Relaxed surfaces of WAl12 (Im-3)

Miller indices refer to the conventional cell with roughly a = 7.5 Å. A slab's termination, or an adsorbate's site, needn't be the most stable one. Unless it was free, the lattice is the bulk crystal's, which may come from another functional.

A (310) slab (48 Al and 4 W atoms), relaxed in r2SCAN:
52
Lattice="7.5382 0 0 -3.7691 11.9189 0 0 0 23.0983" pbc="T T F"
Al -0.004 0.254 7.528
Al -1.547 8.218 7.631
Al 1.548 8.215 7.626
Al 3.768 4.011 7.704
Al 2.433 1.584 7.947
Al 5.101 1.583 7.95
W 3.768 9.593 8.111
Al -1.493 5.458 8.164
Al 1.491 5.457 8.163
Al -0.004 2.88 8.346
Al -1.427 10.85 8.385
Al 1.423 10.847 8.382
Al 3.77 6.978 8.506
Al 0 7.385 9.696
Al 2.337 3.408 9.932
Al 5.201 3.409 9.933
Al 3.77 11.291 10.132
Al -2.35 8.821 10.216
Al 2.348 8.82 10.216
W 0 4.733 10.281
Al 2.358 0.722 10.608
Al 5.181 0.722 10.609
Al -0.001 10.17 10.718
Al 2.306 6.108 10.753
Al 5.233 6.111 10.752
Al 0 2.106 10.975
Al 3.77 2.661 12.123
Al -2.306 10.578 12.345
Al 2.305 10.576 12.346
Al 0.001 6.517 12.38
Al 1.411 4.046 12.49
Al 6.126 4.046 12.489
W 3.769 0.034 12.817
Al -2.348 7.866 12.882
Al 2.35 7.865 12.882
Al 3.769 5.396 12.967
Al 1.433 1.359 13.166
Al 6.107 1.359 13.166
Al 0 9.301 13.402
Al 3.768 9.709 14.592
Al -1.423 5.839 14.716
Al 1.427 5.837 14.714
Al 3.773 1.888 14.753
Al -1.491 11.229 14.936
Al 1.493 11.229 14.934
W 3.77 7.093 14.987
Al 6.206 3.185 15.149
Al 1.336 3.183 15.151
Al 0.001 0.756 15.395
Al -1.548 8.471 15.472
Al 1.547 8.468 15.467
Al 3.773 4.514 15.57

A (310) slab with F added as an adsorbate (48 Al, 1 F and 4 W atoms), relaxed in r2SCAN with the first 26 atoms held:
53
Lattice="7.5382 0 0 -3.7691 11.9189 0 0 0 23.0983" pbc="T T F"
Al -0.004 0.254 6.278
Al -1.547 8.218 6.381
Al 1.548 8.215 6.376
Al 3.768 4.011 6.454
Al 2.433 1.584 6.697
Al 5.101 1.583 6.7
Al -1.493 5.458 6.914
Al 1.491 5.457 6.913
W 3.768 9.593 6.861
Al -0.004 2.88 7.096
Al -1.427 10.85 7.135
Al 1.423 10.847 7.132
Al 3.77 6.978 7.256
Al 0 7.385 8.446
Al 2.337 3.408 8.682
Al 5.201 3.409 8.683
Al 3.77 11.291 8.882
W 0 4.733 9.031
Al -2.35 8.821 8.966
Al 2.348 8.82 8.966
Al 2.358 0.722 9.358
Al 5.181 0.722 9.359
Al 2.306 6.108 9.503
Al 5.233 6.111 9.502
Al -0.001 10.17 9.468
Al 0 2.106 9.725
Al 3.766 2.653 10.795
Al -0.005 6.512 11.129
Al -2.31 10.59 11.127
Al 2.311 10.59 11.12
Al 1.412 4.027 11.239
Al 6.124 4.027 11.238
W 3.768 0.049 11.594
Al -2.359 7.884 11.619
Al 2.355 7.879 11.625
Al 3.774 5.376 11.722
Al 1.418 1.343 11.941
Al 6.124 1.337 11.94
Al -0.001 9.334 12.17
Al 3.769 2.044 13.338
Al -1.43 5.823 13.44
Al 1.428 5.82 13.447
Al 3.767 9.754 13.431
W 3.769 7.087 13.726
Al -1.399 11.282 13.79
Al 1.402 11.27 13.792
Al 1.334 3.179 13.925
Al 6.223 3.179 13.917
Al -0.001 0.721 14.176
Al -1.564 8.429 14.183
Al 1.56 8.432 14.185
Al 3.771 4.545 14.356
F 0.002 11.405 15.06

A (310) slab with F added as an adsorbate (48 Al, 1 F and 4 W atoms), relaxed in r2SCAN with the first 26 atoms held:
53
Lattice="7.5382 0 0 -3.7691 11.9189 0 0 0 23.0983" pbc="T T F"
Al -0.004 0.254 6.278
Al -1.547 8.218 6.381
Al 1.548 8.215 6.376
Al 3.768 4.011 6.454
Al 2.433 1.584 6.697
Al 5.101 1.583 6.7
Al -1.493 5.458 6.914
Al 1.491 5.457 6.913
W 3.768 9.593 6.861
Al -0.004 2.88 7.096
Al -1.427 10.85 7.135
Al 1.423 10.847 7.132
Al 3.77 6.978 7.256
Al 0 7.385 8.446
Al 2.337 3.408 8.682
Al 5.201 3.409 8.683
Al 3.77 11.291 8.882
W 0 4.733 9.031
Al -2.35 8.821 8.966
Al 2.348 8.82 8.966
Al 2.358 0.722 9.358
Al 5.181 0.722 9.359
Al 2.306 6.108 9.503
Al 5.233 6.111 9.502
Al -0.001 10.17 9.468
Al 0 2.106 9.725
Al 3.766 2.657 10.883
Al -0.003 6.524 11.12
Al -2.318 10.589 11.094
Al 2.318 10.592 11.091
Al 1.411 4.039 11.245
Al 6.123 4.043 11.246
W 3.769 0.035 11.546
Al -2.352 7.885 11.626
Al 2.35 7.883 11.628
Al 3.773 5.414 11.702
Al 1.426 1.338 11.965
Al 6.111 1.339 11.966
Al 0 9.296 12.132
Al -1.436 5.857 13.445
Al 1.433 5.854 13.449
Al 3.765 9.738 13.364
Al 3.764 1.861 13.523
W 3.77 7.108 13.723
Al -1.462 11.212 13.659
Al 1.461 11.211 13.664
Al 1.326 3.221 13.876
Al 6.211 3.223 13.875
Al -1.556 8.475 14.223
Al 1.546 8.47 14.217
Al -0.002 0.711 14.346
Al 3.767 4.525 14.3
F 0.007 0.72 16.02
